Relaxed structures from a DFT study of Ag at the Σ11 (113)[1-10] symmetric tilt grain boundary in fcc Ir

They can include metastable forms and reference structures, such as a clean host or a free molecule. Learned potentials proposed many of the starting structures, and made any amorphous part.

A periodic cell (AgIr107), relaxed in r2SCAN:
108
Lattice="11.5349 0 0 0 11.5349 0 0 0 11.5349" pbc="T T T"
Ir 3.86 0 0.001
Ag 7.689 0 0
Ir 11.519 0 -0.001
Ir 1.923 1.922 0
Ir 5.739 1.95 0
Ir 9.64 1.95 0.001
Ir 0.001 3.847 0
Ir 3.844 3.846 0
Ir 7.689 3.828 0
Ir 1.922 5.767 0
Ir 5.768 5.768 0
Ir 9.611 5.767 0
Ir 0 7.689 0
Ir 3.843 7.688 0
Ir 7.69 7.706 0
Ir 1.921 9.612 0
Ir 5.738 9.584 0
Ir 9.64 9.585 0
Ir 1.922 0 1.922
Ir 0.002 1.923 1.924
Ir 3.843 1.923 1.924
Ir 1.922 3.846 1.924
Ir 5.765 3.847 1.924
Ir 9.613 3.847 1.923
Ir 0.002 5.767 1.924
Ir 3.843 5.768 1.924
Ir 7.69 5.767 1.922
Ir 1.922 7.688 1.924
Ir 5.766 7.687 1.924
Ir 9.614 7.686 1.924
Ir 0.002 9.611 1.924
Ir 3.842 9.611 1.923
Ir 5.738 0 1.952
Ir 9.641 -0.001 1.952
Ir 7.69 1.951 1.951
Ir 7.689 9.584 1.951
Ir 0.001 -0.001 3.847
Ir 3.843 0 3.846
Ir 7.689 0 3.83
Ir 1.922 1.924 3.847
Ir 5.766 1.924 3.848
Ir 9.613 1.923 3.847
Ir -0.001 3.844 3.845
Ir 3.844 3.845 3.846
Ir 7.689 3.847 3.847
Ir 1.922 5.767 3.846
Ir 5.765 5.767 3.847
Ir 9.614 5.767 3.847
Ir 0 7.69 3.846
Ir 3.845 7.69 3.845
Ir 7.689 7.688 3.847
Ir 1.922 9.611 3.847
Ir 5.766 9.612 3.848
Ir 9.613 9.611 3.847
Ir 1.922 0 5.768
Ir 5.767 -0.001 5.768
Ir 9.611 0 5.768
Ir 0.002 1.924 5.768
Ir 3.843 1.924 5.768
Ir 7.69 1.922 5.768
Ir 1.922 3.845 5.768
Ir 5.765 3.847 5.768
Ir 9.614 3.847 5.768
Ir 0 5.767 5.767
Ir 3.844 5.768 5.768
Ir 7.689 5.767 5.768
Ir 1.922 7.689 5.768
Ir 5.765 7.688 5.768
Ir 9.614 7.687 5.768
Ir 0.002 9.611 5.768
Ir 3.842 9.61 5.767
Ir 7.689 9.613 5.767
Ir 0.001 0 7.689
Ir 3.843 0.001 7.688
Ir 7.69 0 7.705
Ir 1.922 1.924 7.688
Ir 5.766 1.923 7.688
Ir 9.613 1.923 7.688
Ir -0.001 3.845 7.69
Ir 3.844 3.844 7.69
Ir 7.69 3.846 7.689
Ir 1.922 5.768 7.69
Ir 5.765 5.768 7.688
Ir 9.614 5.768 7.688
Ir 0 7.689 7.689
Ir 3.845 7.69 7.69
Ir 7.689 7.688 7.688
Ir 1.922 9.61 7.688
Ir 5.766 9.612 7.688
Ir 9.613 9.611 7.687
Ir 1.922 -0.001 9.613
Ir 5.738 0 9.584
Ir 9.64 -0.001 9.584
Ir 0.002 1.923 9.612
Ir 3.842 1.923 9.611
Ir 7.69 1.951 9.584
Ir 1.922 3.847 9.611
Ir 5.765 3.848 9.611
Ir 9.613 3.847 9.611
Ir 0.001 5.767 9.611
Ir 3.842 5.767 9.611
Ir 7.689 5.767 9.613
Ir 1.922 7.688 9.611
Ir 5.766 7.688 9.612
Ir 9.614 7.687 9.611
Ir 0.002 9.611 9.611
Ir 3.842 9.611 9.611
Ir 7.689 9.584 9.584

A periodic cell (AgIr108), relaxed in r2SCAN:
109
Lattice="11.5349 0 0 0 11.5349 0 0 0 11.5349" pbc="T T T"
Ag 0.007 0.02 0.01
Ir 3.868 0.123 0.008
Ir 7.68 0.126 0.009
Ir 1.947 2.002 0.009
Ir 5.775 1.959 0.011
Ir 9.601 2.002 0.011
Ir 0.006 3.846 0.009
Ir 3.903 3.812 0.012
Ir 7.647 3.817 0.01
Ir 2.246 5.731 0.008
Ir 9.31 5.737 0.008
Ir 5.774 5.791 0.01
Ir 0.015 6.574 0.019
Ir 3.907 7.732 0.01
Ir 7.639 7.733 0.01
Ir 0 8.781 0.004
Ir 2.217 9.72 0.011
Ir 5.774 9.675 0.01
Ir 9.323 9.723 0.011
Ir 5.773 0.054 1.942
Ir 3.864 1.969 1.946
Ir 7.683 1.969 1.947
Ir 1.935 3.896 1.941
Ir 5.774 3.885 1.948
Ir 9.612 3.898 1.94
Ir 1.913 7.73 1.916
Ir 5.774 7.738 1.948
Ir 9.634 7.733 1.917
Ir 1.96 0.046 1.965
Ir 9.588 0.047 1.963
Ir 0.004 2.001 1.95
Ir 3.889 5.806 1.963
Ir 7.661 5.808 1.962
Ir 3.885 9.666 1.955
Ir 7.66 9.665 1.957
Ir 0.003 5.732 2.249
Ir 0.006 9.72 2.22
Ir 3.862 0.045 3.865
Ir 7.686 0.047 3.865
Ir 0.005 0.122 3.872
Ir 1.942 1.968 3.869
Ir 5.774 1.971 3.867
Ir 9.604 1.971 3.869
Ir 0.008 3.813 3.908
Ir 3.861 3.891 3.865
Ir 7.686 3.891 3.864
Ir 1.959 5.805 3.893
Ir 5.774 5.818 3.857
Ir 9.586 5.807 3.893
Ir 0.006 7.733 3.911
Ir 3.862 7.739 3.867
Ir 7.684 7.739 3.867
Ir 1.952 9.666 3.888
Ir 5.773 9.655 3.855
Ir 9.595 9.666 3.89
Ir 5.774 0.032 5.778
Ir 1.939 0.053 5.777
Ir 9.609 0.056 5.777
Ir 0.006 1.959 5.778
Ir 3.865 1.971 5.778
Ir 7.683 1.971 5.778
Ir 1.945 3.884 5.778
Ir 5.774 3.906 5.777
Ir 9.602 3.886 5.778
Ir 0.006 5.79 5.778
Ir 3.852 5.82 5.778
Ir 7.695 5.819 5.778
Ir 1.942 7.739 5.777
Ir 5.774 7.736 5.778
Ir 9.605 7.739 5.778
Ir 0.007 9.675 5.778
Ir 3.851 9.655 5.777
Ir 7.695 9.655 5.777
Ir 0.005 7.732 7.643
Ir 3.862 0.047 7.69
Ir 7.686 0.046 7.689
Ir 0.006 0.126 7.682
Ir 1.944 1.969 7.685
Ir 5.774 1.971 7.688
Ir 9.606 1.97 7.686
Ir 0.007 3.817 7.65
Ir 3.861 3.891 7.69
Ir 7.686 3.892 7.69
Ir 1.959 5.808 7.664
Ir 5.774 5.818 7.699
Ir 9.589 5.809 7.664
Ir 3.863 7.738 7.687
Ir 7.685 7.739 7.688
Ir 1.954 9.666 7.664
Ir 5.773 9.656 7.699
Ir 9.595 9.669 7.664
Ir 0.005 5.737 9.315
Ir 0.007 9.723 9.329
Ir 1.958 0.046 9.591
Ir 9.588 0.048 9.591
Ir 5.774 0.055 9.613
Ir 0.007 2.002 9.605
Ir 3.865 1.971 9.608
Ir 7.683 1.971 9.609
Ir 1.936 3.898 9.614
Ir 5.774 3.886 9.607
Ir 9.612 3.898 9.615
Ir 3.889 5.808 9.591
Ir 7.66 5.808 9.593
Ir 1.913 7.732 9.637
Ir 5.774 7.739 9.607
Ir 9.635 7.734 9.639
Ir 3.885 9.665 9.599
Ir 7.661 9.668 9.598

A periodic cell (AgIr153), relaxed in r2SCAN with the first 21 atoms held:
154
Lattice="9.5158 -4.5086 0 0 9.0173 0 0 0 25.7641" pbc="T T T"
Ir 7.477 -2.276 0
Ir 0.68 2.233 0
Ir 3.399 2.233 0
Ir 6.117 2.233 0
Ir 8.836 2.233 0
Ir 2.039 6.741 0
Ir 4.758 6.741 0
Ir 2.039 0.203 1.291
Ir 4.758 0.203 1.291
Ir 7.477 0.203 1.291
Ir 0.68 4.712 1.291
Ir 3.399 4.712 1.291
Ir 6.117 4.712 1.291
Ir 8.836 4.712 1.291
Ir 2.039 0.203 24.473
Ir 4.758 0.203 24.473
Ir 7.477 0.203 24.473
Ir 0.68 4.712 24.473
Ir 3.399 4.712 24.473
Ir 6.117 4.712 24.473
Ir 8.836 4.712 24.473
Ir 6.12 -1.839 2.343
Ir 8.838 -1.839 2.343
Ir 2.041 2.67 2.341
Ir 4.76 2.67 2.342
Ir 7.479 2.67 2.343
Ir 0.682 7.178 2.342
Ir 3.4 7.178 2.341
Ir 0.678 0.622 3.555
Ir 3.397 0.62 3.555
Ir 6.117 0.622 3.555
Ir 8.835 0.621 3.554
Ir 2.038 5.13 3.556
Ir 4.756 5.13 3.555
Ir 7.475 5.13 3.554
Ir 4.757 -1.436 4.691
Ir 7.476 -1.435 4.694
Ir 0.679 3.074 4.693
Ir 3.398 3.073 4.694
Ir 6.116 3.074 4.693
Ir 8.834 3.073 4.693
Ir 2.038 7.581 4.692
Ir 8.841 -3.481 5.868
Ir 2.04 1.027 5.859
Ir 4.759 1.027 5.86
Ir 7.475 1.028 5.868
Ir 0.681 5.535 5.862
Ir 3.4 5.535 5.864
Ir 6.119 5.535 5.862
Ir 3.397 -1.024 7.012
Ir 6.116 -1.023 7.008
Ir 8.834 -1.021 7.014
Ir 2.039 3.485 7.015
Ir 4.756 3.486 7.016
Ir 7.477 3.487 7.014
Ir 0.678 7.995 7.008
Ir 7.478 -3.069 8.181
Ir 0.675 1.441 8.179
Ir 3.399 1.438 8.178
Ir 6.124 1.441 8.178
Ir 8.837 1.44 8.181
Ir 2.038 5.947 8.18
Ir 4.761 5.947 8.181
Ir 2.042 -0.616 9.317
Ir 4.757 -0.615 9.317
Ir 7.472 -0.623 9.328
Ir 0.68 3.895 9.325
Ir 3.4 3.887 9.341
Ir 6.119 3.896 9.324
Ir 8.844 3.886 9.328
Ir 6.118 -2.661 10.53
Ir 8.838 -2.66 10.533
Ir 2.021 1.837 10.497
Ir 4.776 1.837 10.494
Ir 7.472 1.848 10.532
Ir 3.397 6.34 10.528
Ir 0.676 6.357 10.529
Ir 0.692 -0.185 11.592
Ir 3.398 -0.244 11.581
Ir 6.104 -0.185 11.591
Ir 8.832 -0.197 11.59
Ir 2.029 4.337 11.59
Ir 4.767 4.336 11.591
Ir 7.48 4.311 11.59
Ir 4.777 -2.233 12.88
Ir 7.482 -2.23 12.881
Ag 3.401 2.213 12.881
Ir 0.629 2.287 12.88
Ir 6.174 2.287 12.88
Ir 8.836 2.279 12.881
Ir 2.026 6.785 12.88
Ir 0.695 -0.189 14.172
Ir 3.401 -0.248 14.183
Ir 6.107 -0.188 14.172
Ir 8.835 -0.2 14.174
Ir 2.032 4.332 14.173
Ir 4.77 4.333 14.173
Ir 7.483 4.309 14.174
Ir 6.12 -2.663 15.233
Ir 8.839 -2.662 15.23
Ir 7.473 1.846 15.23
Ir 3.399 6.336 15.234
Ir 0.678 6.354 15.232
Ir 2.021 1.836 15.268
Ir 4.776 1.835 15.267
Ir 2.043 -0.616 16.445
Ir 4.758 -0.617 16.446
Ir 7.472 -0.623 16.435
Ir 0.681 3.895 16.439
Ir 3.4 3.886 16.423
Ir 6.119 3.894 16.439
Ir 8.843 3.885 16.435
Ir 7.477 -3.069 17.582
Ir 0.674 1.44 17.584
Ir 3.398 1.436 17.585
Ir 6.123 1.441 17.584
Ir 8.836 1.439 17.581
Ir 2.038 5.946 17.583
Ir 4.76 5.946 17.582
Ir 8.835 -1.022 18.749
Ir 2.041 3.484 18.748
Ir 4.758 3.485 18.748
Ir 3.399 -1.026 18.752
Ir 6.118 -1.025 18.756
Ir 7.479 3.486 18.75
Ir 0.681 7.992 18.755
Ir 8.841 -3.482 19.895
Ir 2.04 1.025 19.903
Ir 4.76 1.026 19.903
Ir 7.475 1.027 19.895
Ir 0.681 5.534 19.901
Ir 3.4 5.535 19.9
Ir 6.12 5.534 19.901
Ir 4.76 -1.437 21.072
Ir 7.48 -1.437 21.07
Ir 0.682 3.072 21.071
Ir 3.401 3.07 21.07
Ir 6.119 3.073 21.07
Ir 8.838 3.072 21.071
Ir 2.041 7.579 21.072
Ir 0.679 0.62 22.208
Ir 3.399 0.619 22.209
Ir 6.119 0.62 22.209
Ir 8.837 0.619 22.209
Ir 2.04 5.128 22.207
Ir 4.758 5.128 22.208
Ir 7.477 5.128 22.21
Ir 6.12 -1.839 23.421
Ir 8.838 -1.838 23.421
Ir 2.041 2.67 23.422
Ir 4.76 2.67 23.422
Ir 7.478 2.67 23.42
Ir 0.681 7.179 23.422
Ir 3.401 7.178 23.422

A periodic cell (AgIr153), relaxed in r2SCAN with the first 21 atoms held:
154
Lattice="9.5158 -4.5086 0 0 9.0173 0 0 0 25.7641" pbc="T T T"
Ir 7.477 -2.276 0
Ir 0.68 2.233 0
Ir 3.399 2.233 0
Ir 6.117 2.233 0
Ir 8.836 2.233 0
Ir 2.039 6.741 0
Ir 4.758 6.741 0
Ir 2.039 0.203 1.291
Ir 4.758 0.203 1.291
Ir 7.477 0.203 1.291
Ir 0.68 4.712 1.291
Ir 3.399 4.712 1.291
Ir 6.117 4.712 1.291
Ir 8.836 4.712 1.291
Ir 2.039 0.203 24.473
Ir 4.758 0.203 24.473
Ir 7.477 0.203 24.473
Ir 0.68 4.712 24.473
Ir 3.399 4.712 24.473
Ir 6.117 4.712 24.473
Ir 8.836 4.712 24.473
Ir 6.119 -1.837 2.342
Ir 8.837 -1.838 2.341
Ir 2.041 2.67 2.342
Ir 4.762 2.67 2.34
Ir 7.479 2.671 2.342
Ir 0.681 7.18 2.341
Ir 3.401 7.18 2.341
Ir 0.679 0.622 3.554
Ir 3.397 0.622 3.554
Ir 6.117 0.624 3.554
Ir 8.835 0.624 3.555
Ir 2.038 5.131 3.557
Ir 4.757 5.132 3.555
Ir 7.475 5.132 3.553
Ir 4.757 -1.433 4.692
Ir 7.48 -1.433 4.7
Ir 0.679 3.075 4.69
Ir 3.397 3.075 4.69
Ir 6.112 3.076 4.701
Ir 8.835 3.076 4.693
Ir 2.038 7.585 4.693
Ir 8.84 -3.477 5.859
Ir 2.04 1.029 5.863
Ir 4.757 1.03 5.858
Ir 7.477 1.031 5.861
Ir 0.683 5.539 5.863
Ir 3.398 5.539 5.863
Ir 6.12 5.54 5.861
Ir 3.398 -1.022 7.012
Ir 6.115 -1.016 7.008
Ir 8.831 -1.018 7.01
Ir 2.038 3.489 7.019
Ir 4.762 3.49 7.008
Ir 7.478 3.493 7.007
Ir 0.678 7.996 7.011
Ir 7.482 -3.07 8.186
Ir 0.682 1.446 8.182
Ir 3.398 1.447 8.182
Ir 6.114 1.438 8.187
Ir 8.835 1.445 8.182
Ir 2.041 5.955 8.205
Ir 4.761 5.953 8.183
Ir 2.04 -0.613 9.33
Ir 4.76 -0.608 9.319
Ir 7.474 -0.613 9.316
Ir 0.662 3.893 9.291
Ir 3.419 3.893 9.29
Ir 6.124 3.896 9.317
Ir 8.836 3.901 9.319
Ir 6.122 -2.661 10.536
Ir 8.851 -2.644 10.543
Ir 2.038 1.811 10.516
Ir 7.47 1.847 10.535
Ir 4.74 1.864 10.542
Ir 0.649 6.393 10.51
Ir 3.427 6.394 10.508
Ir 0.671 -0.191 11.597
Ir 3.408 -0.191 11.597
Ir 6.116 -0.188 11.588
Ir 8.8 -0.195 11.588
Ag 2.039 4.335 11.633
Ir 4.793 4.314 11.588
Ir 7.478 4.32 11.588
Ir 4.752 -2.24 12.871
Ir 7.48 -2.232 12.883
Ir 0.666 2.246 12.904
Ir 3.419 2.246 12.905
Ir 6.12 2.277 12.882
Ir 8.848 2.268 12.871
Ir 2.042 6.84 12.913
Ir 0.674 -0.204 14.181
Ir 3.411 -0.204 14.181
Ir 6.121 -0.21 14.174
Ir 8.847 -0.209 14.167
Ir 2.041 4.303 14.234
Ir 4.753 4.3 14.166
Ir 7.479 4.299 14.174
Ir 6.119 -2.673 15.223
Ir 8.834 -2.672 15.232
Ir 2.04 1.837 15.216
Ir 4.763 1.837 15.232
Ir 7.478 1.835 15.223
Ir 0.681 6.35 15.222
Ir 3.4 6.35 15.222
Ir 2.041 -0.621 16.446
Ir 4.765 -0.62 16.444
Ir 7.477 -0.618 16.439
Ir 6.12 3.89 16.44
Ir 8.834 3.888 16.444
Ir 0.676 3.885 16.452
Ir 3.407 3.886 16.451
Ir 7.477 -3.071 17.58
Ir 0.681 1.434 17.583
Ir 3.399 1.433 17.582
Ir 6.119 1.437 17.58
Ir 8.836 1.436 17.579
Ir 2.04 5.946 17.58
Ir 4.76 5.945 17.579
Ir 3.4 -1.026 18.749
Ir 8.838 -1.026 18.748
Ir 4.758 3.483 18.748
Ir 0.68 7.991 18.749
Ir 6.12 -1.027 18.75
Ir 2.04 3.482 18.75
Ir 7.476 3.482 18.75
Ir 8.836 -3.484 19.901
Ir 2.041 1.024 19.901
Ir 4.762 1.025 19.901
Ir 7.479 1.024 19.902
Ir 0.682 5.533 19.901
Ir 3.4 5.533 19.901
Ir 6.119 5.532 19.902
Ir 4.76 -1.44 21.071
Ir 7.478 -1.439 21.074
Ir 0.681 3.069 21.071
Ir 3.402 3.069 21.071
Ir 6.121 3.069 21.074
Ir 8.839 3.069 21.071
Ir 2.041 7.578 21.072
Ir 0.681 0.618 22.208
Ir 3.4 0.618 22.208
Ir 6.118 0.618 22.208
Ir 8.837 0.617 22.208
Ir 2.04 5.127 22.208
Ir 4.759 5.127 22.208
Ir 7.478 5.127 22.208
Ir 6.12 -1.84 23.425
Ir 8.839 -1.839 23.423
Ir 2.041 2.67 23.422
Ir 4.76 2.67 23.423
Ir 7.479 2.669 23.425
Ir 0.681 7.178 23.423
Ir 3.401 7.178 23.423

A periodic cell (AgIr153), relaxed in r2SCAN with the first 21 atoms held:
154
Lattice="9.5158 -4.5086 0 0 9.0173 0 0 0 25.7641" pbc="T T T"
Ir 7.477 -2.276 0
Ir 0.68 2.233 0
Ir 3.399 2.233 0
Ir 6.117 2.233 0
Ir 8.836 2.233 0
Ir 2.039 6.741 0
Ir 4.758 6.741 0
Ir 2.039 0.203 1.291
Ir 4.758 0.203 1.291
Ir 7.477 0.203 1.291
Ir 0.68 4.712 1.291
Ir 3.399 4.712 1.291
Ir 6.117 4.712 1.291
Ir 8.836 4.712 1.291
Ir 2.039 0.203 24.473
Ir 4.758 0.203 24.473
Ir 7.477 0.203 24.473
Ir 0.68 4.712 24.473
Ir 3.399 4.712 24.473
Ir 6.117 4.712 24.473
Ir 8.836 4.712 24.473
Ir 6.119 -1.839 2.342
Ir 2.041 2.669 2.339
Ir 4.76 2.669 2.339
Ir 0.682 7.179 2.342
Ir 3.401 7.179 2.343
Ir 8.841 -1.837 2.351
Ir 7.476 2.671 2.35
Ir 0.679 0.622 3.553
Ir 3.398 0.618 3.555
Ir 6.116 0.622 3.552
Ir 8.834 0.624 3.555
Ir 2.039 5.129 3.556
Ir 4.756 5.129 3.556
Ir 7.477 5.132 3.555
Ir 4.759 -1.437 4.691
Ir 7.476 -1.432 4.692
Ir 0.675 3.074 4.691
Ir 3.397 3.071 4.688
Ir 6.12 3.074 4.69
Ir 8.836 3.077 4.693
Ir 2.037 7.58 4.691
Ir 8.841 -3.486 5.869
Ir 2.041 1.028 5.861
Ir 4.759 1.029 5.86
Ir 7.475 1.022 5.869
Ir 0.679 5.538 5.863
Ir 3.401 5.536 5.88
Ir 6.121 5.538 5.863
Ir 3.397 -1.026 7.017
Ir 6.117 -1.017 7.014
Ir 8.837 -1.019 7.016
Ir 2.015 3.478 6.976
Ir 4.782 3.478 6.974
Ir 7.475 3.489 7.015
Ir 0.679 8 7.013
Ir 7.479 -3.064 8.187
Ir 3.401 1.398 8.17
Ir 8.837 1.445 8.187
Ir 0.695 1.454 8.191
Ir 6.104 1.454 8.19
Ir 2.02 5.976 8.171
Ir 4.78 5.976 8.171
Ir 2.033 -0.614 9.329
Ir 4.768 -0.615 9.33
Ir 7.475 -0.613 9.327
Ir 0.636 3.895 9.327
Ag 3.4 3.886 9.303
Ir 6.165 3.895 9.327
Ir 8.841 3.895 9.328
Ir 6.103 -2.681 10.539
Ir 8.833 -2.662 10.542
Ir 7.477 1.846 10.541
Ir 0.691 6.337 10.54
Ir 2.018 1.827 10.562
Ir 4.776 1.826 10.563
Ir 3.398 6.378 10.563
Ir 0.678 -0.201 11.598
Ir 3.398 -0.191 11.596
Ir 6.119 -0.201 11.599
Ir 8.83 -0.198 11.603
Ir 2.038 4.323 11.626
Ir 4.758 4.325 11.626
Ir 7.482 4.31 11.603
Ir 4.761 -2.224 12.89
Ir 7.476 -2.224 12.878
Ir 0.677 2.277 12.89
Ir 3.401 2.278 12.866
Ir 6.125 2.278 12.888
Ir 8.842 2.284 12.878
Ir 2.041 6.793 12.89
Ir 0.681 -0.204 14.179
Ir 3.401 -0.205 14.177
Ir 6.121 -0.204 14.18
Ir 8.839 -0.204 14.181
Ir 2.038 4.299 14.185
Ir 4.763 4.299 14.184
Ir 7.479 4.305 14.18
Ir 6.119 -2.67 15.233
Ir 8.835 -2.671 15.228
Ir 2.038 1.839 15.228
Ir 4.76 1.839 15.229
Ir 7.479 1.838 15.228
Ir 0.678 6.347 15.233
Ir 3.399 6.349 15.228
Ir 2.041 -0.618 16.442
Ir 4.76 -0.618 16.442
Ir 7.478 -0.619 16.445
Ir 0.68 3.89 16.447
Ir 3.4 3.895 16.431
Ir 6.121 3.889 16.446
Ir 8.838 3.89 16.445
Ir 7.477 -3.071 17.582
Ir 0.68 1.439 17.58
Ir 3.398 1.44 17.579
Ir 6.117 1.439 17.58
Ir 8.836 1.438 17.582
Ir 2.039 5.946 17.581
Ir 4.758 5.947 17.581
Ir 3.399 -1.025 18.751
Ir 6.117 -1.025 18.751
Ir 8.836 -1.025 18.753
Ir 2.041 3.483 18.752
Ir 4.758 3.483 18.75
Ir 7.478 3.483 18.753
Ir 0.682 7.992 18.751
Ir 8.839 -3.483 19.901
Ir 2.041 1.026 19.9
Ir 4.76 1.026 19.9
Ir 7.478 1.026 19.901
Ir 0.682 5.533 19.901
Ir 3.4 5.534 19.9
Ir 6.119 5.533 19.901
Ir 4.76 -1.438 21.072
Ir 7.478 -1.438 21.072
Ir 0.681 3.07 21.073
Ir 3.401 3.071 21.071
Ir 6.121 3.071 21.073
Ir 8.839 3.071 21.072
Ir 2.041 7.579 21.072
Ir 0.68 0.619 22.208
Ir 3.4 0.619 22.208
Ir 6.119 0.619 22.208
Ir 8.837 0.619 22.208
Ir 2.041 5.127 22.209
Ir 4.759 5.128 22.208
Ir 7.478 5.128 22.208
Ir 6.119 -1.839 23.422
Ir 8.839 -1.838 23.423
Ir 2.041 2.67 23.423
Ir 4.76 2.67 23.423
Ir 7.479 2.67 23.423
Ir 0.683 7.179 23.421
Ir 3.401 7.179 23.423

A periodic cell (AgIr153), relaxed in r2SCAN with the first 21 atoms held:
154
Lattice="9.5158 -4.5086 0 0 9.0173 0 0 0 25.7641" pbc="T T T"
Ir 7.477 -2.276 0
Ir 0.68 2.233 0
Ir 3.399 2.233 0
Ir 6.117 2.233 0
Ir 8.836 2.233 0
Ir 2.039 6.741 0
Ir 4.758 6.741 0
Ir 2.039 0.203 1.291
Ir 4.758 0.203 1.291
Ir 7.477 0.203 1.291
Ir 0.68 4.712 1.291
Ir 3.399 4.712 1.291
Ir 6.117 4.712 1.291
Ir 8.836 4.712 1.291
Ir 2.039 0.203 24.473
Ir 4.758 0.203 24.473
Ir 7.477 0.203 24.473
Ir 0.68 4.712 24.473
Ir 3.399 4.712 24.473
Ir 6.117 4.712 24.473
Ir 8.836 4.712 24.473
Ir 6.12 -1.838 2.341
Ir 8.839 -1.838 2.341
Ir 2.042 2.669 2.341
Ir 4.761 2.67 2.342
Ir 7.478 2.67 2.34
Ir 0.682 7.177 2.34
Ir 3.401 7.178 2.34
Ir 0.677 0.619 3.553
Ir 3.398 0.619 3.554
Ir 6.111 0.621 3.56
Ir 8.836 0.62 3.556
Ir 2.038 5.129 3.556
Ir 4.757 5.129 3.556
Ir 7.482 5.129 3.561
Ir 4.757 -1.437 4.689
Ir 7.475 -1.435 4.691
Ir 0.68 3.071 4.692
Ir 3.397 3.072 4.692
Ir 6.118 3.074 4.69
Ir 8.835 3.071 4.69
Ir 2.038 7.579 4.693
Ir 8.833 -3.483 5.859
Ir 2.041 1.023 5.859
Ir 4.765 1.026 5.859
Ir 7.479 1.029 5.859
Ir 0.68 5.533 5.861
Ir 3.402 5.532 5.861
Ir 6.118 5.538 5.859
Ir 3.398 -1.023 7.012
Ir 6.115 -1.031 7.018
Ir 8.832 -1.024 7.014
Ir 2.038 3.484 7.026
Ir 4.759 3.485 7.013
Ir 7.476 3.478 7.018
Ir 0.678 7.994 7.011
Ir 0.663 1.433 8.15
Ir 3.418 1.433 8.148
Ir 7.479 -3.07 8.183
Ir 6.118 1.438 8.184
Ir 8.836 1.44 8.182
Ir 2.041 5.947 8.181
Ir 4.759 5.947 8.183
Ir 2.04 -0.646 9.319
Ir 4.747 -0.606 9.327
Ir 7.478 -0.62 9.325
Ir 0.665 3.915 9.311
Ir 3.416 3.913 9.312
Ir 6.118 3.888 9.325
Ir 8.849 3.903 9.328
Ir 6.112 -2.671 10.542
Ir 8.797 -2.673 10.544
Ir 4.794 1.836 10.543
Ir 7.478 1.838 10.542
Ag 2.038 1.853 10.538
Ir 0.663 6.348 10.531
Ir 3.411 6.347 10.532
Ir 0.659 -0.239 11.606
Ir 3.419 -0.24 11.607
Ir 6.119 -0.204 11.594
Ir 8.85 -0.221 11.59
Ir 4.744 4.287 11.59
Ir 7.474 4.305 11.594
Ir 2.038 4.364 11.606
Ir 4.751 -2.227 12.895
Ir 7.484 -2.233 12.885
Ir 0.662 2.29 12.938
Ir 3.42 2.288 12.936
Ir 6.115 2.275 12.885
Ir 8.849 2.281 12.895
Ir 2.042 6.783 12.879
Ir 0.683 -0.186 14.175
Ir 3.401 -0.186 14.175
Ir 6.12 -0.202 14.176
Ir 8.835 -0.187 14.173
Ir 2.041 4.289 14.178
Ir 4.763 4.322 14.173
Ir 7.48 4.308 14.176
Ir 6.117 -2.667 15.227
Ir 8.832 -2.664 15.242
Ir 2.04 1.843 15.233
Ir 4.764 1.844 15.24
Ir 7.478 1.842 15.227
Ir 0.681 6.353 15.23
Ir 3.398 6.353 15.23
Ir 2.041 -0.618 16.443
Ir 4.759 -0.617 16.445
Ir 7.478 -0.612 16.444
Ir 0.681 3.895 16.447
Ir 3.4 3.894 16.447
Ir 6.119 3.896 16.443
Ir 8.837 3.892 16.445
Ir 7.479 -3.066 17.576
Ir 0.68 1.441 17.585
Ir 3.399 1.441 17.585
Ir 6.116 1.444 17.577
Ir 8.837 1.443 17.581
Ir 2.04 5.951 17.58
Ir 4.758 5.952 17.581
Ir 3.399 -1.021 18.752
Ir 6.119 -1.021 18.751
Ir 8.836 -1.021 18.753
Ir 2.04 3.486 18.75
Ir 4.759 3.488 18.753
Ir 7.477 3.487 18.751
Ir 0.681 7.996 18.752
Ir 8.836 -3.481 19.903
Ir 2.041 1.027 19.902
Ir 4.761 1.027 19.903
Ir 7.479 1.027 19.902
Ir 0.681 5.536 19.902
Ir 3.401 5.536 19.902
Ir 6.118 5.537 19.902
Ir 4.76 -1.436 21.072
Ir 7.478 -1.436 21.071
Ir 0.682 3.072 21.071
Ir 3.401 3.072 21.071
Ir 6.12 3.073 21.071
Ir 8.838 3.072 21.071
Ir 2.041 7.581 21.071
Ir 0.68 0.621 22.209
Ir 3.4 0.621 22.209
Ir 6.118 0.621 22.209
Ir 8.838 0.62 22.21
Ir 2.04 5.129 22.208
Ir 4.757 5.129 22.21
Ir 7.478 5.129 22.209
Ir 6.119 -1.838 23.423
Ir 8.838 -1.838 23.424
Ir 2.042 2.671 23.423
Ir 4.76 2.671 23.423
Ir 7.479 2.671 23.423
Ir 0.682 7.179 23.423
Ir 3.4 7.18 23.423
